Relaxed structures from a DFT study of interstitial H in BN (F-43m)

They can include metastable forms, forms that only their symmetry keeps from distorting, and reference structures, such as a clean host or a free molecule. Many lattices were held, and may come from another functional. Learned potentials proposed many of the starting structures, and made any amorphous part.

A supercell with the defect (48 B, 1 H and 48 N atoms, charge +1), relaxed in r2SCAN:
97
Lattice="7.2196 -3.6098 3.6098 7.2196 -1.8049 -5.4147 0 9.0245 -1.8049" pbc="T T T"
N 8.118 4.51 -6.308
B 7.206 1.797 -5.416
B 9.039 3.62 -5.416
B 7.226 5.436 -5.436
B 5.408 7.234 -5.42
N 6.169 4.622 -4.622
N 8.122 -0.904 -4.514
N 6.32 0.901 -4.513
N 9.929 0.893 -4.524
N 8.147 2.692 -4.498
N 9.933 4.513 -4.513
N 8.118 6.308 -4.51
N 4.481 6.351 -4.515
H 6.312 3.919 -3.92
B 9.024 -1.807 -3.613
B 7.221 -0.009 -3.611
B 10.818 -0.007 -3.629
B 5.417 1.791 -3.625
B 9.064 1.763 -3.598
B 12.627 1.81 -3.624
B 10.836 3.613 -3.612
B 9.039 5.416 -3.619
B 5.348 5.486 -3.617
B 3.598 7.239 -3.602
B 7.492 3.392 -3.391
N 11.734 -2.706 -2.71
N 6.318 -0.902 -2.709
N 9.927 -0.909 -2.71
N 13.532 -0.894 -2.707
N 4.52 0.91 -2.712
N 8.135 0.887 -2.7
N 11.7 0.905 -2.742
N 2.707 2.708 -2.708
N 6.351 2.693 -2.693
N 9.936 2.702 -2.702
N 13.532 2.715 -2.715
N 4.514 4.518 -2.713
N 8.147 4.498 -2.693
N 2.707 6.32 -2.701
N 6.312 6.316 -2.716
B 12.567 0.007 -1.876
B 12.632 -3.61 -1.812
B 7.217 -1.804 -1.805
B 10.826 -1.81 -1.811
B 5.415 0 -1.806
B 9.03 -0.015 -1.799
B 3.609 1.809 -1.809
B 7.246 1.764 -1.764
B 10.82 1.806 -1.806
B 1.802 3.611 -1.804
B 5.417 3.625 -1.791
B 9.064 3.598 -1.762
B 3.606 5.421 -1.8
B 7.206 5.417 -1.797
B 1.805 7.223 -1.803
N 11.732 -4.507 -0.906
N 9.927 -2.709 -0.905
N 4.513 -0.896 -0.902
N 8.123 -0.908 -0.901
N 11.734 -0.897 -0.909
N 2.706 0.907 -0.907
N 6.323 0.897 -0.897
N 9.93 0.899 -0.9
N 0.898 2.712 -0.901
N 4.52 2.711 -0.91
N 8.135 2.7 -0.888
N 2.707 4.514 -0.901
N 6.32 4.513 -0.902
N 9.93 4.524 -0.893
N 4.514 6.32 -0.904
B 10.831 -3.603 -0.003
B 5.411 -1.798 0.002
B 9.021 -1.806 0
B 3.607 0.003 -0.003
B 7.222 -0.007 0.007
B 10.824 0 0
B 1.799 1.803 -0.007
B 5.415 1.806 0
B 9.03 1.799 0.015
B 3.612 3.613 -0.006
B 7.221 3.611 0.009
B 5.412 5.422 0
N 8.117 -2.709 0.898
N 2.708 -0.902 0.901
N 6.317 -0.902 0.902
N 4.513 0.902 0.896
N 8.123 0.901 0.908
N 6.318 2.709 0.902
N 4.512 4.516 0.897
N 8.122 4.513 0.904
B 9.018 -3.603 1.807
B 3.613 -1.8 1.8
B 7.214 -1.803 1.803
B 5.411 -0.002 1.798
B 7.217 1.805 1.804
N 6.317 -2.705 2.704
B 7.216 -3.605 3.605

A supercell with the defect (48 B, 1 H and 48 N atoms, charge +1), relaxed in HSE06:
97
Lattice="7.2196 -3.6098 3.6098 7.2196 -1.8049 -5.4147 0 9.0245 -1.8049" pbc="T T T"
N 8.119 4.51 -6.308
B 7.207 1.798 -5.417
B 9.039 3.619 -5.416
B 7.227 5.435 -5.434
B 5.408 7.233 -5.419
N 6.17 4.618 -4.618
N 8.122 -0.905 -4.514
N 6.321 0.901 -4.514
N 9.93 0.893 -4.524
N 8.148 2.692 -4.5
N 9.933 4.513 -4.513
N 8.118 6.308 -4.51
N 4.481 6.352 -4.516
H 6.288 3.912 -3.913
B 9.024 -1.807 -3.613
B 7.222 -0.009 -3.611
B 10.818 -0.008 -3.629
B 5.418 1.791 -3.624
B 9.064 1.764 -3.598
B 12.628 1.81 -3.623
B 10.837 3.613 -3.612
B 9.04 5.417 -3.619
B 5.348 5.486 -3.618
B 3.598 7.239 -3.602
B 7.492 3.394 -3.394
N 11.734 -2.706 -2.71
N 6.318 -0.902 -2.709
N 9.927 -0.909 -2.71
N 13.531 -0.894 -2.707
N 4.52 0.91 -2.712
N 8.135 0.888 -2.701
N 11.7 0.906 -2.742
N 2.708 2.708 -2.708
N 6.352 2.693 -2.693
N 9.936 2.703 -2.703
N 13.532 2.714 -2.714
N 4.514 4.518 -2.713
N 8.148 4.5 -2.692
N 2.707 6.32 -2.701
N 6.312 6.317 -2.716
B 12.567 0.008 -1.876
B 12.632 -3.61 -1.812
B 7.218 -1.804 -1.805
B 10.827 -1.81 -1.811
B 5.416 0 -1.806
B 9.031 -0.014 -1.799
B 3.609 1.809 -1.809
B 7.246 1.765 -1.765
B 10.82 1.806 -1.806
B 1.802 3.611 -1.804
B 5.418 3.624 -1.791
B 9.064 3.599 -1.764
B 3.607 5.421 -1.8
B 7.207 5.417 -1.797
B 1.805 7.223 -1.802
N 11.732 -4.507 -0.906
N 9.927 -2.709 -0.905
N 4.513 -0.896 -0.902
N 8.123 -0.907 -0.901
N 11.734 -0.897 -0.909
N 2.707 0.907 -0.907
N 6.323 0.897 -0.897
N 9.929 0.9 -0.9
N 0.898 2.712 -0.901
N 4.52 2.711 -0.91
N 8.135 2.701 -0.889
N 2.708 4.514 -0.901
N 6.321 4.513 -0.902
N 9.93 4.524 -0.893
N 4.514 6.32 -0.904
B 10.832 -3.604 -0.003
B 5.411 -1.798 0.002
B 9.022 -1.806 0
B 3.607 0.003 -0.003
B 7.222 -0.006 0.007
B 10.823 0 0
B 1.799 1.803 -0.007
B 5.416 1.806 0
B 9.03 1.799 0.014
B 3.612 3.613 -0.006
B 7.222 3.611 0.009
B 5.413 5.422 0
N 8.117 -2.709 0.898
N 2.708 -0.902 0.902
N 6.317 -0.902 0.902
N 4.513 0.902 0.896
N 8.123 0.901 0.907
N 6.318 2.709 0.901
N 4.513 4.516 0.897
N 8.122 4.513 0.904
B 9.019 -3.603 1.807
B 3.613 -1.8 1.8
B 7.214 -1.803 1.803
B 5.411 -0.002 1.798
B 7.218 1.806 1.804
N 6.317 -2.705 2.705
B 7.216 -3.605 3.605

A supercell with the defect (48 B, 1 H and 48 N atoms, charge +1), relaxed in PBEsol:
97
Lattice="7.2196 -3.6098 3.6098 7.2196 -1.8049 -5.4147 0 9.0245 -1.8049" pbc="T T T"
N 8.121 4.509 -6.309
B 7.209 1.798 -5.418
B 9.041 3.618 -5.418
B 7.234 5.43 -5.43
B 5.41 7.232 -5.419
N 6.185 4.602 -4.603
N 8.123 -0.904 -4.514
N 6.321 0.901 -4.514
N 9.93 0.894 -4.524
N 8.148 2.694 -4.506
N 9.934 4.514 -4.514
N 4.484 6.349 -4.516
N 8.121 6.309 -4.509
H 6.214 3.87 -3.871
B 9.025 -1.806 -3.613
B 7.222 -0.007 -3.611
B 10.818 -0.007 -3.629
B 5.416 1.789 -3.623
B 9.06 1.769 -3.6
B 12.63 1.809 -3.622
B 10.837 3.612 -3.612
B 9.041 5.419 -3.618
B 5.352 5.486 -3.613
B 3.599 7.239 -3.602
B 7.47 3.426 -3.426
N 11.735 -2.706 -2.711
N 6.32 -0.902 -2.709
N 9.928 -0.908 -2.711
N 13.533 -0.895 -2.709
N 4.52 0.909 -2.711
N 8.134 0.891 -2.703
N 11.704 0.906 -2.74
N 2.709 2.708 -2.708
N 6.347 2.695 -2.695
N 9.935 2.705 -2.705
N 13.534 2.709 -2.71
N 4.514 4.519 -2.712
N 8.148 4.506 -2.694
N 2.708 6.32 -2.702
N 6.313 6.318 -2.715
B 12.572 0.003 -1.876
B 12.633 -3.61 -1.811
B 7.219 -1.802 -1.805
B 10.827 -1.81 -1.811
B 5.416 0 -1.806
B 9.031 -0.012 -1.8
B 3.609 1.809 -1.808
B 7.246 1.77 -1.77
B 10.821 1.807 -1.806
B 1.803 3.611 -1.805
B 5.416 3.624 -1.789
B 9.06 3.6 -1.769
B 3.607 5.421 -1.8
B 7.209 5.419 -1.798
B 1.806 7.223 -1.803
N 11.734 -4.507 -0.906
N 9.929 -2.708 -0.904
N 4.514 -0.896 -0.903
N 8.124 -0.906 -0.902
N 11.734 -0.898 -0.909
N 2.708 0.907 -0.907
N 6.323 0.898 -0.898
N 9.93 0.901 -0.901
N 0.899 2.711 -0.902
N 4.52 2.711 -0.909
N 8.134 2.703 -0.891
N 2.71 4.514 -0.902
N 6.321 4.514 -0.902
N 9.93 4.524 -0.894
N 4.515 6.32 -0.904
B 10.832 -3.604 -0.002
B 5.412 -1.798 0.002
B 9.023 -1.805 0
B 3.608 0.004 -0.003
B 7.223 -0.005 0.005
B 10.823 0.001 -0.001
B 1.8 1.803 -0.007
B 5.416 1.806 0
B 9.03 1.801 0.012
B 3.613 3.612 -0.005
B 7.222 3.611 0.007
B 5.413 5.421 0.001
N 8.119 -2.708 0.898
N 2.709 -0.901 0.901
N 6.318 -0.902 0.902
N 4.514 0.902 0.896
N 8.124 0.902 0.906
N 6.32 2.709 0.901
N 4.514 4.516 0.897
N 8.123 4.513 0.904
B 9.02 -3.603 1.807
B 3.614 -1.8 1.8
B 7.215 -1.803 1.803
B 5.412 -0.002 1.798
B 7.219 1.806 1.803
N 6.318 -2.706 2.706
B 7.218 -3.607 3.607

A supercell with the defect (48 B, 1 H and 48 N atoms, charge +1), relaxed in RPBE:
97
Lattice="7.2196 -3.6098 3.6098 7.2196 -1.8049 -5.4147 0 9.0245 -1.8049" pbc="T T T"
N 8.119 4.509 -6.309
B 7.207 1.798 -5.417
B 9.039 3.619 -5.417
B 7.229 5.434 -5.434
B 5.408 7.233 -5.42
N 6.174 4.617 -4.618
N 8.122 -0.905 -4.514
N 6.321 0.901 -4.513
N 9.929 0.893 -4.525
N 8.147 2.692 -4.503
N 9.933 4.513 -4.513
N 8.119 6.308 -4.509
N 4.481 6.351 -4.516
H 6.292 3.904 -3.905
B 9.024 -1.807 -3.613
B 7.221 -0.008 -3.611
B 10.817 -0.008 -3.629
B 5.417 1.791 -3.624
B 9.062 1.765 -3.599
B 12.628 1.81 -3.623
B 10.836 3.613 -3.612
B 9.04 5.417 -3.619
B 5.349 5.485 -3.615
B 3.598 7.239 -3.602
B 7.488 3.399 -3.398
N 11.734 -2.706 -2.71
N 6.318 -0.902 -2.709
N 9.927 -0.909 -2.71
N 13.532 -0.894 -2.707
N 4.519 0.909 -2.711
N 8.134 0.889 -2.701
N 11.701 0.906 -2.742
N 2.708 2.708 -2.708
N 6.348 2.692 -2.692
N 9.935 2.704 -2.704
N 13.532 2.713 -2.714
N 4.514 4.518 -2.713
N 8.148 4.504 -2.692
N 2.708 6.32 -2.701
N 6.312 6.317 -2.716
B 12.569 0.005 -1.876
B 12.632 -3.61 -1.812
B 7.218 -1.803 -1.805
B 10.827 -1.81 -1.811
B 5.415 0 -1.806
B 9.031 -0.014 -1.799
B 3.609 1.809 -1.808
B 7.246 1.766 -1.766
B 10.82 1.806 -1.806
B 1.802 3.61 -1.804
B 5.417 3.624 -1.791
B 9.062 3.599 -1.765
B 3.607 5.421 -1.8
B 7.207 5.418 -1.797
B 1.805 7.223 -1.803
N 11.732 -4.507 -0.906
N 9.928 -2.708 -0.904
N 4.513 -0.897 -0.902
N 8.123 -0.907 -0.901
N 11.734 -0.897 -0.908
N 2.707 0.906 -0.907
N 6.322 0.897 -0.897
N 9.929 0.9 -0.9
N 0.898 2.711 -0.902
N 4.519 2.711 -0.909
N 8.134 2.701 -0.889
N 2.708 4.514 -0.902
N 6.321 4.513 -0.902
N 9.93 4.524 -0.893
N 4.514 6.32 -0.904
B 10.831 -3.604 -0.002
B 5.411 -1.798 0.002
B 9.022 -1.805 0
B 3.607 0.003 -0.003
B 7.222 -0.006 0.006
B 10.824 0 0
B 1.799 1.803 -0.007
B 5.415 1.806 0
B 9.03 1.8 0.014
B 3.612 3.613 -0.006
B 7.221 3.611 0.008
B 5.413 5.422 0
N 8.118 -2.708 0.898
N 2.708 -0.902 0.902
N 6.318 -0.902 0.902
N 4.513 0.902 0.896
N 8.123 0.901 0.907
N 6.318 2.709 0.902
N 4.513 4.516 0.897
N 8.122 4.513 0.904
B 9.018 -3.603 1.807
B 3.613 -1.8 1.8
B 7.214 -1.803 1.803
B 5.411 -0.002 1.798
B 7.218 1.806 1.804
N 6.317 -2.705 2.705
B 7.216 -3.605 3.605
